Relaxed structures from a DFT study of a Ga dangling bond (backed by three N) near the interface of Si3N4 on the polar faces of GaN

They can include metastable forms and reference structures, such as a clean host or a free molecule. Learned potentials proposed many of the starting structures, and made any amorphous part.

A reaction's end (Ga75H22N146Si50, net moment 1 μB), relaxed in r2SCAN:
293
Lattice="11.4786 0 0 -0.4415 11.4701 0 -0.2932 -0.2245 23.9293" pbc="T T T"
H 7.257 10.291 0.018
N 10.16 1.231 0.44
N 0.03 6.63 0.545
N 9.181 4.404 0.685
N 1.689 0.431 0.832
N 6.993 1.965 0.788
N 3.838 2.715 0.84
N 0.76 3.567 0.838
N 6.132 4.979 0.765
N 2.171 8.854 0.822
N 10.542 9.634 0.776
N 4.302 11.092 0.78
N 3.06 5.774 0.855
N 8.305 7.353 0.926
N 5.267 8.076 0.887
N 7.42 10.402 1.007
Ga 8.737 2.498 1.251
Ga 10.135 7.84 1.347
Ga 9.236 10.97 1.313
Ga 6.532 0.272 1.441
Ga 0.406 1.677 1.354
Ga 5.693 3.169 1.407
Ga 10.948 4.873 1.42
Ga 4.753 6.26 1.413
Ga 1.788 7.027 1.358
Ga 0.846 10.181 1.377
Ga 3.373 0.901 1.453
Ga 2.584 4.087 1.465
Ga 7.845 5.558 1.461
Ga 3.921 9.336 1.485
Ga 7 8.612 1.555
N 0.363 1.737 3.328
N 8.802 2.5 3.263
N 10.972 4.826 3.336
N 1.702 7.083 3.341
N 10.113 7.841 3.306
N 9.228 10.933 3.289
N 6.541 0.193 3.393
N 3.483 0.945 3.399
N 5.661 3.256 3.365
N 2.577 3.998 3.405
N 7.88 5.543 3.378
N 4.822 6.312 3.381
N 3.92 9.36 3.402
N 0.824 10.118 3.351
N 7.009 8.608 3.456
Ga 1.69 0.448 3.978
Ga 10.099 1.233 3.984
Ga 7.019 1.991 3.957
Ga 3.909 2.73 4.026
Ga 0.81 3.503 3.994
Ga 9.216 4.261 3.98
Ga 6.108 5.024 4.02
Ga 3.032 5.802 3.981
Ga -0.042 6.595 4.007
Ga 8.356 7.329 4.009
Ga 2.133 8.855 4.009
Ga 10.54 9.642 3.966
Ga 7.463 10.423 3.999
Ga 4.353 11.153 4.05
Ga 5.237 8.079 4.054
N 1.704 0.455 5.944
N 10.105 1.217 5.944
N 7.019 1.98 5.925
N 0.822 3.501 5.948
N 9.226 4.264 5.929
N 3.036 5.797 5.944
N -0.048 6.567 5.95
N 8.35 7.332 5.947
N 10.544 9.636 5.923
N 7.466 10.407 5.948
N 3.916 2.736 5.975
N 6.126 5.024 5.961
N 5.24 8.089 5.987
N 2.151 8.863 5.954
N 4.357 11.153 5.992
Ga 6.574 0.202 6.597
Ga 3.461 0.957 6.617
Ga 0.392 1.721 6.615
Ga 8.775 2.481 6.585
Ga 5.687 3.234 6.593
Ga 2.589 4.015 6.595
Ga 10.991 4.775 6.585
Ga 7.897 5.541 6.562
Ga 4.798 6.294 6.597
Ga 1.727 7.078 6.584
Ga 10.116 7.859 6.574
Ga 7.018 8.62 6.57
Ga 3.91 9.366 6.608
Ga 0.833 10.145 6.592
Ga 9.229 10.904 6.597
N 8.774 2.481 8.535
N 5.685 3.228 8.546
N 11.006 4.769 8.539
N 7.897 5.548 8.502
N 4.806 6.283 8.544
N 1.736 7.079 8.529
N 10.124 7.864 8.515
N 7.018 8.621 8.514
N 3.916 9.352 8.549
N 0.861 10.144 8.548
N 9.239 10.894 8.549
N 6.57 0.189 8.555
N 3.469 0.959 8.573
N 0.407 1.713 8.585
N 2.593 4.011 8.554
Ga 9.22 4.277 9.133
Ga -0.032 6.577 9.118
Ga 8.348 7.343 9.099
Ga 5.256 8.079 9.137
Ga 10.104 1.209 9.2
Ga 7.013 1.968 9.198
Ga 3.914 2.742 9.212
Ga 0.85 3.495 9.233
Ga 6.142 5.008 9.153
Ga 3.032 5.791 9.192
Ga 2.156 8.854 9.211
Ga 10.589 9.647 9.204
Ga 7.471 10.395 9.195
Ga 4.347 11.138 9.18
Ga 1.727 0.433 9.267
N 8.36 7.364 11.029
N 10.085 1.225 11.131
N 9.211 4.315 11.066
N 6.156 4.985 11.108
N 3.026 5.793 11.141
N -0.031 6.59 11.052
N 5.273 8.044 11.076
N 4.309 11.096 11.121
N 7.009 1.958 11.168
N 3.91 2.754 11.169
N 0.848 3.511 11.23
N 2.183 8.821 11.174
N 10.657 9.644 11.171
N 7.463 10.399 11.154
N 1.743 0.422 11.257
Ga 10.979 4.831 11.637
Ga 10.124 7.873 11.607
Ga 6.519 0.149 11.748
Ga 8.796 2.523 11.732
Ga 7.888 5.608 11.691
Ga 4.816 6.254 11.7
Ga 7.025 8.607 11.691
Ga 3.96 9.284 11.738
Ga 5.682 3.217 11.774
Ga 1.702 7.045 11.799
Ga 3.513 0.962 11.851
Ga 0.36 1.69 11.851
Ga 2.613 4.042 11.916
Ga 9.248 10.92 11.906
Ga 0.941 10.097 11.966
H 0.249 1.578 13.395
H 3.797 1.16 13.459
N 6.07 0.029 13.575
N 8.912 2.97 13.589
N 10.794 5.22 13.583
N 8.129 5.815 13.616
N 5.004 6.116 13.604
N 10.019 7.852 13.628
N 6.963 8.286 13.589
N 1.422 7.131 13.739
N 4.056 8.702 13.748
N 5.539 3.169 13.84
N 2.928 4.288 13.798
H 10.213 8.821 13.909
H -0.021 4.543 14.016
N 1.537 9.807 13.969
N 8.919 0.118 14.131
H 6.509 3.385 14.095
Si 9.149 4.582 14.093
H 4.27 9.643 14.117
Si 8.33 7.421 14.167
Si 5.473 7.625 14.198
Si 4.536 4.661 14.347
Si -0.147 6.777 14.296
H 0.415 2.672 14.449
Si 2.391 8.358 14.489
Si 5.487 1.356 14.566
H 9.251 11.06 14.552
Si 6.889 11.265 14.704
Si 8.746 1.767 14.804
N 0.525 3.419 15.146
N 7.123 1.469 15.342
Si 2.157 3.905 15.263
Si 0.879 10.612 15.258
N 1.471 0.819 15.519
N 10.652 10.626 15.691
N 3.344 2.729 15.846
N 9.204 4.363 15.761
N 8.471 7.908 15.844
N 4.582 0.433 15.921
N 5.688 7.653 15.912
N 6.522 10.19 15.949
N 10.055 1.868 15.975
N -0.392 6.8 16.021
N 4.687 4.826 16.084
Si 10.605 3.475 16.193
N 2.796 8.045 16.174
Si -0.155 0.802 16.292
Si 2.973 1.174 16.299
H 9.042 5.144 16.381
N 1.936 5.26 16.393
Si 7.015 8.618 16.447
Si 9.794 7.599 16.912
Si 4.365 7.925 16.912
N 1.286 10.04 16.904
Si 5.217 10.867 16.942
H 6.368 2.041 17.048
Si 4.513 3.335 16.983
Si 3.434 5.393 17.2
Si 0.496 5.75 17.175
Si -0.363 10.199 17.316
N 11.068 4.223 17.629
Si 2.497 9.165 17.616
N 4.229 9.564 17.563
N 5.658 2.348 17.727
H 6.798 6.045 17.837
N 2.545 1.365 17.941
N -0.165 0.311 18.014
N 10.3 8.916 17.953
N 9.381 6.44 18.086
N 4.051 6.693 18.104
N 6.834 0.12 18.183
N 3.471 4.003 18.196
N 7.084 8.767 18.158
H 1.99 0.631 18.354
H 8.747 2.14 18.639
N 0.593 6.751 18.598
Si 7.911 5.99 18.798
Si 2.647 2.739 18.946
Si 7.355 10.364 18.887
N 9.632 2.206 19.137
Si 10.052 3.886 19.068
Si 5.899 1.276 19.155
N 8.344 4.426 19.336
N 2.087 8.849 19.347
Si 10.348 0.683 19.433
Si 10.552 6.514 19.378
N 8.963 10.671 19.514
Si 6.49 8.125 19.725
Si 10.096 9.298 19.659
Si 4.265 6.274 19.829
N 4.958 -0.063 19.954
N 1.273 3.031 19.973
Si 1.592 7.269 19.957
N 3.789 2.308 20.131
N 10.913 4.983 20.086
N 5.416 4.901 20.166
N 2.552 5.86 20.279
N 7.487 6.859 20.25
N 9.885 7.77 20.322
N 4.882 7.921 20.275
N 6.624 9.753 20.32
N 6.385 2.474 20.371
Si 7.105 4.034 20.439
N 2.127 0.319 20.516
Si 1.111 4.656 20.623
N -0.043 9.889 20.613
Si 1.704 10.065 20.595
Si 3.76 0.745 20.799
Si 4.882 3.369 20.759
Si 4.766 9.738 20.806
N 10.977 0.933 21.143
Si 1.117 1.599 21.063
H -0.401 10.704 21.127
Si 8.681 7.371 21.477
H 0.152 8.235 21.531
N 0.692 7.369 21.57
N 3.124 9.874 21.683
Si 7.246 10.098 21.919
N 8.351 0.288 22.15
N 7.358 4.3 22.174
N 0.763 4.832 22.329
N 8.192 8.749 22.32
N 4.51 3.639 22.417
N 9.536 6.029 22.369
N 5.518 10.148 22.405
H 7.554 0.824 22.515
N 4.068 0.94 22.474
Si 9.793 1.258 22.506
N 1.668 2.303 22.541
N 10.115 3.035 22.52
H 5.493 6.119 22.565
Si -0.173 6.239 22.658
Si 8.963 4.395 22.84
Si 5.782 4.721 22.947
Si 3.422 2.407 23.05
Si 0.374 3.353 23.048
Si 4.041 10.829 22.962
H 1.937 8.628 23.729
H 10.176 9.393 23.684
H 7.957 7.276 23.844
H 5.013 7.903 23.796

A reaction's end (Ga75H22N146Si50, net moment 1 μB), relaxed in HSE06:
293
Lattice="11.4786 0 0 -0.4415 11.4701 0 -0.2932 -0.2245 23.9293" pbc="T T T"
H 7.25 10.307 0.025
N 10.162 1.231 0.449
N 0.03 6.63 0.538
N 9.183 4.404 0.684
N 6.995 1.966 0.816
N 3.84 2.715 0.837
N 0.763 3.567 0.834
N 6.132 4.982 0.758
N 2.168 8.86 0.837
N 10.54 9.638 0.792
N 4.306 11.089 0.778
N 1.687 0.434 0.862
N 3.057 5.779 0.882
N 8.307 7.36 0.928
N 5.267 8.081 0.899
N 7.42 10.405 1.013
Ga 8.74 2.501 1.256
Ga 9.233 10.973 1.324
Ga 0.405 1.683 1.363
Ga 5.693 3.175 1.408
Ga 10.952 4.876 1.413
Ga 4.755 6.263 1.414
Ga 1.782 7.032 1.364
Ga 10.136 7.842 1.351
Ga 0.842 10.185 1.396
Ga 6.531 0.272 1.452
Ga 3.378 0.903 1.455
Ga 2.584 4.085 1.464
Ga 7.846 5.564 1.454
Ga 3.919 9.34 1.496
Ga 7.001 8.617 1.563
N 0.357 1.747 3.34
N 8.8 2.509 3.272
N 10.969 4.837 3.335
N 10.108 7.852 3.313
N 9.222 10.943 3.303
N 6.536 0.199 3.405
N 3.479 0.952 3.405
N 5.657 3.266 3.369
N 2.572 4.005 3.407
N 7.877 5.554 3.376
N 4.82 6.322 3.385
N 1.694 7.096 3.35
N 3.913 9.369 3.414
N 0.817 10.127 3.368
N 7.006 8.618 3.466
Ga 1.685 0.457 3.986
Ga 10.094 1.242 3.995
Ga 7.016 2.001 3.958
Ga 3.905 2.738 4.027
Ga 0.805 3.515 3.997
Ga 9.213 4.273 3.98
Ga 6.106 5.034 4.02
Ga 3.027 5.812 3.976
Ga -0.049 6.606 4.013
Ga 8.354 7.338 4.016
Ga 2.125 8.866 4.023
Ga 10.533 9.652 3.98
Ga 7.459 10.432 4.011
Ga 5.232 8.088 4.059
Ga 4.347 11.162 4.059
N 7.013 1.993 5.932
N 9.217 4.28 5.931
N 3.027 5.815 5.942
N 10.532 9.655 5.939
N 1.692 0.465 5.96
N 10.098 1.231 5.958
N 3.909 2.748 5.976
N 0.813 3.519 5.953
N 6.119 5.039 5.962
N -0.062 6.591 5.958
N 8.346 7.349 5.957
N 5.231 8.103 5.993
N 2.135 8.882 5.971
N 7.459 10.421 5.963
N 4.348 11.166 6.002
Ga 6.564 0.216 6.601
Ga 3.451 0.972 6.622
Ga 0.385 1.739 6.622
Ga 8.768 2.499 6.588
Ga 5.679 3.25 6.592
Ga 2.585 4.033 6.59
Ga 10.981 4.799 6.583
Ga 7.888 5.559 6.564
Ga 4.788 6.307 6.599
Ga 1.717 7.092 6.592
Ga 10.106 7.883 6.598
Ga 7.009 8.631 6.578
Ga 3.899 9.377 6.614
Ga 0.814 10.159 6.62
Ga 9.22 10.92 6.614
N 8.768 2.503 8.544
N 5.676 3.244 8.544
N 2.592 4.033 8.546
N 10.991 4.806 8.532
N 7.885 5.572 8.502
N 4.796 6.299 8.546
N 1.722 7.098 8.534
N 10.111 7.91 8.545
N 7.003 8.636 8.522
N 6.554 0.203 8.563
N 3.452 0.976 8.578
N 0.397 1.742 8.597
N 3.898 9.365 8.554
N 0.823 10.159 8.591
N 9.221 10.922 8.576
Ga 9.21 4.309 9.13
Ga -0.05 6.612 9.136
Ga 8.339 7.361 9.122
Ga 5.241 8.091 9.143
Ga 10.099 1.239 9.204
Ga 7 1.986 9.191
Ga 3.904 2.761 9.212
Ga 0.843 3.541 9.211
Ga 6.134 5.025 9.157
Ga 3.021 5.812 9.198
Ga 2.139 8.869 9.223
Ga 7.449 10.406 9.19
Ga 4.324 11.149 9.179
Ga 1.713 0.454 9.283
Ga 10.551 9.682 9.277
N 8.348 7.382 11.038
N 9.205 4.345 11.056
N 6.149 4.991 11.108
N 3.018 5.821 11.143
N -0.056 6.652 11.056
N 5.254 8.056 11.081
N 4.286 11.1 11.115
N 10.088 1.257 11.158
N 7.001 1.967 11.16
N 3.904 2.769 11.168
N 0.85 3.593 11.192
N 2.152 8.843 11.181
N 7.436 10.402 11.162
N 1.728 0.442 11.271
N 10.559 9.739 11.297
Ga 10.963 4.889 11.647
Ga 6.483 0.163 11.722
Ga 8.782 2.57 11.706
Ga 7.877 5.628 11.718
Ga 4.808 6.259 11.708
Ga 10.094 7.904 11.731
Ga 7.005 8.592 11.71
Ga 0.394 1.796 11.841
Ga 5.674 3.225 11.776
Ga 1.679 7.061 11.817
Ga 3.937 9.287 11.754
Ga 3.502 0.976 11.859
Ga 2.617 4.072 11.916
Ga 9.142 11.004 11.851
Ga 0.932 10.113 12.006
H 0.114 0.436 13.4
H 3.786 1.137 13.452
H -0.548 11.167 13.461
N 6.088 0.002 13.551
N 8.943 2.944 13.56
N 10.798 5.196 13.585
N 8.091 5.772 13.634
N 5.02 6.089 13.604
N 9.997 7.816 13.63
N 6.984 8.27 13.598
N 1.4 7.124 13.741
N 4.061 8.666 13.748
N 2.948 4.276 13.796
N 5.569 3.129 13.867
N 8.989 -0.004 13.959
H -0.013 4.53 13.999
N 1.575 9.8 13.98
H 6.537 3.372 14.1
Si 9.158 4.568 14.08
H 4.265 9.599 14.134
Si 8.403 7.412 14.154
Si 5.497 7.597 14.197
Si -0.219 6.833 14.265
H 0.457 2.638 14.438
Si 4.55 4.639 14.357
Si 2.387 8.326 14.489
H 9.267 10.958 14.513
Si 5.567 1.328 14.574
Si 6.931 11.182 14.632
Si 8.813 1.711 14.727
N 0.55 3.376 15.138
N 7.227 1.377 15.29
Si 2.172 3.897 15.261
Si 0.89 10.573 15.274
N 1.498 0.789 15.509
N 9.211 4.314 15.744
N 10.667 10.613 15.721
N 3.357 2.723 15.839
N 4.638 0.446 15.906
N 10.095 1.818 15.91
N 5.694 7.634 15.909
N 8.469 7.856 15.861
N 6.572 10.166 15.93
N -0.394 6.779 16.015
N 4.691 4.815 16.089
Si 10.616 3.441 16.164
N 2.805 8.025 16.178
Si -0.116 0.778 16.303
Si 3.004 1.163 16.279
H 9.059 5.098 16.364
N 1.939 5.237 16.397
Si 7.034 8.582 16.44
Si 9.805 7.577 16.903
Si 4.378 7.912 16.904
N 1.299 10.024 16.916
Si 5.26 10.855 16.922
Si 4.519 3.322 16.98
H 6.395 2.031 17.059
Si 3.434 5.38 17.202
Si 0.486 5.737 17.152
Si -0.351 10.182 17.332
N 4.247 9.559 17.532
N 11.068 4.194 17.608
Si 2.516 9.147 17.608
N 5.672 2.335 17.716
H 6.809 6.043 17.843
N 2.578 1.346 17.925
N -0.143 0.302 18.025
N 10.31 8.895 17.958
N 9.399 6.419 18.09
N 4.057 6.682 18.102
N 6.838 0.108 18.177
N 3.487 3.988 18.2
N 7.084 8.759 18.154
H 2.039 0.604 18.342
N 0.603 6.73 18.587
H 8.726 2.131 18.708
Si 7.928 5.981 18.797
Si 2.668 2.716 18.94
Si 7.362 10.351 18.881
Si 10.06 3.877 19.047
N 9.648 2.196 19.127
Si 5.893 1.266 19.151
N 8.354 4.415 19.337
N 2.107 8.831 19.34
Si 10.361 0.673 19.434
Si 10.566 6.501 19.376
N 8.972 10.66 19.507
Si 6.5 8.113 19.718
Si 10.103 9.283 19.652
Si 4.274 6.263 19.822
Si 1.601 7.25 19.938
N 4.974 -0.081 19.955
N 1.3 3.017 19.971
N 3.817 2.277 20.116
N 10.929 4.964 20.073
N 5.425 4.89 20.175
N 7.496 6.847 20.248
N 2.563 5.846 20.271
N 9.894 7.757 20.324
N 4.893 7.912 20.268
N 6.636 9.741 20.318
N 6.396 2.468 20.36
Si 7.108 4.034 20.435
N 2.137 0.306 20.508
Si 1.123 4.645 20.612
N -0.029 9.877 20.597
Si 1.717 10.05 20.581
Si 3.771 0.718 20.801
Si 4.895 3.351 20.755
Si 4.781 9.728 20.802
N 10.99 0.923 21.148
Si 1.131 1.589 21.057
H -0.383 10.691 21.111
N 0.695 7.349 21.548
Si 8.687 7.357 21.471
H 0.151 8.21 21.498
N 3.14 9.877 21.672
Si 7.261 10.079 21.915
N 8.371 0.265 22.159
N 7.362 4.291 22.172
N 0.77 4.819 22.32
N 8.195 8.727 22.322
N 4.517 3.622 22.412
N 9.542 6.013 22.362
N 5.53 10.137 22.401
H 7.569 0.807 22.496
N 4.072 0.929 22.475
Si 9.807 1.247 22.512
N 1.675 2.293 22.54
N 10.12 3.022 22.527
H 5.488 6.108 22.557
Si -0.17 6.224 22.642
Si 8.968 4.385 22.838
Si 5.785 4.712 22.936
Si 3.427 2.397 23.045
Si 0.377 3.343 23.042
Si 4.054 10.82 22.957
H 1.931 8.64 23.747
H 10.179 9.4 23.702
H 7.963 7.298 23.849
H 5.014 7.913 23.811

A reaction's end (Ga75H22N146Si50, net moment 1 μB), relaxed in HSE06:
293
Lattice="11.4786 0 0 -0.4415 11.4701 0 -0.2932 -0.2245 23.9293" pbc="T T T"
H 7.259 10.289 0.019
N 10.162 1.232 0.441
N 0.028 6.63 0.539
N 9.182 4.405 0.682
N 6.996 1.964 0.807
N 3.84 2.715 0.836
N 0.762 3.567 0.834
N 6.133 4.979 0.761
N 2.171 8.854 0.828
N 10.542 9.634 0.784
N 4.304 11.089 0.773
N 1.69 0.431 0.851
N 3.06 5.774 0.875
N 8.308 7.355 0.928
N 5.269 8.076 0.894
N 7.422 10.399 1.006
Ga 8.74 2.498 1.252
Ga 9.236 10.969 1.316
Ga 6.533 0.268 1.443
Ga 0.407 1.679 1.355
Ga 5.694 3.17 1.407
Ga 10.95 4.873 1.414
Ga 4.755 6.26 1.417
Ga 1.785 7.027 1.359
Ga 10.136 7.839 1.351
Ga 0.846 10.18 1.386
Ga 3.379 0.902 1.451
Ga 2.584 4.083 1.466
Ga 7.846 5.559 1.457
Ga 3.922 9.336 1.487
Ga 7.002 8.612 1.559
N 0.362 1.738 3.329
N 8.804 2.5 3.265
N 10.973 4.825 3.332
N 1.701 7.082 3.343
N 10.114 7.839 3.309
N 9.228 10.932 3.292
N 6.542 0.19 3.394
N 3.486 0.943 3.398
N 5.662 3.256 3.366
N 2.578 3.995 3.406
N 7.882 5.542 3.375
N 4.825 6.311 3.384
N 3.921 9.359 3.404
N 0.825 10.116 3.357
N 7.011 8.607 3.46
Ga 1.693 0.448 3.974
Ga 10.1 1.232 3.985
Ga 7.02 1.99 3.954
Ga 3.911 2.728 4.026
Ga 0.81 3.503 3.993
Ga 9.218 4.261 3.979
Ga 6.111 5.022 4.02
Ga 3.033 5.8 3.977
Ga -0.041 6.592 4.008
Ga 8.357 7.326 4.011
Ga 2.135 8.853 4.011
Ga 10.54 9.64 3.969
Ga 7.464 10.422 4.002
Ga 5.238 8.078 4.055
Ga 4.354 11.151 4.051
N 1.706 0.453 5.942
N 10.106 1.214 5.944
N 7.021 1.978 5.924
N 0.823 3.499 5.947
N 9.227 4.263 5.929
N 3.038 5.794 5.942
N 8.351 7.329 5.948
N 10.544 9.633 5.925
N 7.467 10.404 5.95
N 3.918 2.733 5.975
N 6.128 5.021 5.962
N -0.047 6.564 5.95
N 5.242 8.086 5.988
N 2.153 8.86 5.955
N 4.359 11.15 5.993
Ga 6.576 0.2 6.597
Ga 3.463 0.955 6.616
Ga 0.394 1.718 6.613
Ga 8.776 2.479 6.583
Ga 5.689 3.231 6.593
Ga 2.591 4.013 6.593
Ga 10.992 4.772 6.585
Ga 7.898 5.538 6.563
Ga 4.799 6.291 6.596
Ga 1.728 7.074 6.584
Ga 10.116 7.855 6.574
Ga 7.019 8.617 6.572
Ga 3.912 9.363 6.609
Ga 0.835 10.143 6.588
Ga 9.229 10.902 6.597
N 8.775 2.478 8.533
N 5.686 3.224 8.546
N 11.006 4.766 8.539
N 7.897 5.543 8.504
N 4.807 6.28 8.545
N 1.736 7.075 8.528
N 10.125 7.858 8.514
N 7.019 8.617 8.515
N 3.918 9.349 8.55
N 0.863 10.14 8.543
N 9.24 10.89 8.548
N 6.572 0.186 8.555
N 3.472 0.954 8.572
N 0.408 1.71 8.582
N 2.595 4.008 8.551
Ga 9.22 4.272 9.134
Ga -0.032 6.572 9.118
Ga 8.348 7.339 9.099
Ga 5.258 8.074 9.138
Ga 10.105 1.206 9.197
Ga 7.014 1.964 9.199
Ga 3.915 2.739 9.21
Ga 0.852 3.492 9.23
Ga 6.142 5.004 9.154
Ga 3.033 5.787 9.193
Ga 2.157 8.85 9.208
Ga 10.591 9.641 9.196
Ga 7.472 10.392 9.197
Ga 4.35 11.134 9.181
Ga 1.728 0.428 9.261
N 8.36 7.358 11.029
N 10.087 1.221 11.126
N 9.213 4.309 11.068
N 6.157 4.978 11.11
N 3.027 5.791 11.141
N -0.031 6.585 11.053
N 5.274 8.038 11.077
N 4.314 11.09 11.123
N 1.744 0.416 11.246
N 7.01 1.956 11.168
N 3.91 2.75 11.166
N 0.85 3.509 11.224
N 2.184 8.817 11.171
N 10.664 9.629 11.154
N 7.464 10.395 11.155
Ga 10.98 4.826 11.636
Ga 10.123 7.866 11.606
Ga 8.798 2.516 11.736
Ga 7.889 5.603 11.692
Ga 4.818 6.248 11.702
Ga 7.026 8.602 11.693
Ga 3.96 9.278 11.734
Ga 6.523 0.148 11.754
Ga 3.512 0.954 11.848
Ga 0.363 1.685 11.84
Ga 5.68 3.21 11.773
Ga 1.701 7.043 11.798
Ga 2.615 4.039 11.913
Ga 9.263 10.908 11.899
Ga 0.939 10.094 11.958
H 0.259 1.575 13.39
H 3.757 1.146 13.454
N 6.074 0.056 13.585
N 8.91 2.97 13.592
N 10.797 5.217 13.584
N 8.135 5.811 13.615
N 5.008 6.106 13.606
N 10.015 7.847 13.627
N 6.959 8.277 13.591
N 1.414 7.136 13.738
N 4.052 8.695 13.746
N 5.531 3.162 13.849
N 2.924 4.292 13.799
H 10.207 8.816 13.902
H -0.023 4.543 14.021
N 1.532 9.807 13.969
H 6.5 3.383 14.1
Si 9.155 4.581 14.09
H 4.269 9.632 14.118
N 8.912 0.135 14.155
Si 8.328 7.416 14.168
Si 5.47 7.617 14.197
Si -0.152 6.777 14.295
Si 4.528 4.656 14.353
H 0.424 2.671 14.463
Si 2.386 8.361 14.488
H 9.252 11.073 14.548
Si 5.502 1.373 14.586
Si 6.888 11.281 14.717
Si 8.749 1.778 14.818
N 0.53 3.421 15.153
Si 2.159 3.914 15.269
Si 0.879 10.614 15.258
N 7.125 1.482 15.362
N 1.474 0.82 15.524
N 10.656 10.633 15.693
N 3.343 2.738 15.846
N 9.21 4.363 15.757
N 8.467 7.907 15.844
N 4.586 0.451 15.924
N 5.685 7.655 15.91
N 10.064 1.876 15.982
N -0.399 6.799 16.019
N 6.518 10.195 15.951
N 4.676 4.83 16.088
Si 10.609 3.481 16.193
N 2.796 8.049 16.174
Si -0.149 0.805 16.294
Si 2.975 1.183 16.3
H 9.044 5.14 16.38
N 1.929 5.265 16.4
Si 7.011 8.623 16.441
Si 9.791 7.6 16.91
Si 4.365 7.932 16.91
N 1.286 10.042 16.901
Si 5.216 10.876 16.942
Si 4.504 3.339 16.989
H 6.356 2.04 17.052
Si 3.426 5.399 17.203
Si 0.485 5.755 17.175
Si -0.362 10.203 17.315
N 11.062 4.234 17.63
Si 2.496 9.165 17.609
N 4.224 9.57 17.554
N 5.645 2.347 17.728
H 6.797 6.055 17.842
N 2.541 1.377 17.939
N 10.298 8.918 17.948
N -0.163 0.312 18.015
N 9.383 6.442 18.087
N 4.047 6.7 18.103
N 6.82 0.126 18.185
N 3.469 4.012 18.203
N 7.079 8.774 18.154
H 1.984 0.644 18.349
N 0.589 6.757 18.594
H 8.745 2.151 18.666
Si 7.914 5.997 18.8
Si 7.348 10.371 18.881
Si 2.65 2.742 18.95
N 9.642 2.216 19.136
Si 10.053 3.896 19.067
Si 5.883 1.285 19.156
N 8.346 4.434 19.34
N 2.088 8.85 19.34
Si 10.351 0.688 19.432
Si 10.552 6.522 19.379
N 8.959 10.678 19.505
Si 10.091 9.305 19.648
Si 6.489 8.13 19.719
Si 4.263 6.281 19.824
Si 1.589 7.272 19.948
N 4.959 -0.061 19.954
N 1.28 3.04 19.978
N 3.797 2.302 20.127
N 10.917 4.992 20.085
N 5.413 4.908 20.175
N 7.485 6.864 20.249
N 2.55 5.867 20.274
N 9.879 7.779 20.32
N 4.882 7.928 20.268
N 6.623 9.758 20.316
N 6.383 2.486 20.364
Si 7.099 4.049 20.439
N 2.124 0.324 20.509
Si 1.113 4.667 20.621
N -0.042 9.894 20.596
Si 1.704 10.069 20.582
Si 3.757 0.738 20.802
Si 4.883 3.37 20.758
Si 4.768 9.746 20.799
N 10.98 0.936 21.144
Si 1.119 1.606 21.06
H -0.397 10.709 21.111
Si 8.677 7.375 21.473
H 0.136 8.227 21.504
N 0.68 7.367 21.553
N 3.127 9.89 21.669
Si 7.248 10.098 21.913
N 8.359 0.282 22.156
N 7.357 4.304 22.173
N 0.762 4.835 22.326
N 8.184 8.746 22.319
N 4.511 3.635 22.416
N 9.533 6.03 22.364
N 5.518 10.152 22.396
H 7.56 0.823 22.503
N 4.064 0.94 22.474
Si 9.799 1.258 22.51
N 1.669 2.307 22.54
N 10.116 3.034 22.524
H 5.483 6.115 22.565
Si -0.18 6.237 22.648
Si 8.963 4.396 22.838
Si 5.781 4.719 22.942
Si 3.421 2.408 23.047
Si 0.373 3.355 23.045
Si 4.044 10.831 22.955
H 1.934 8.632 23.738
H 10.179 9.393 23.695
H 7.964 7.283 23.848
H 5.017 7.901 23.806
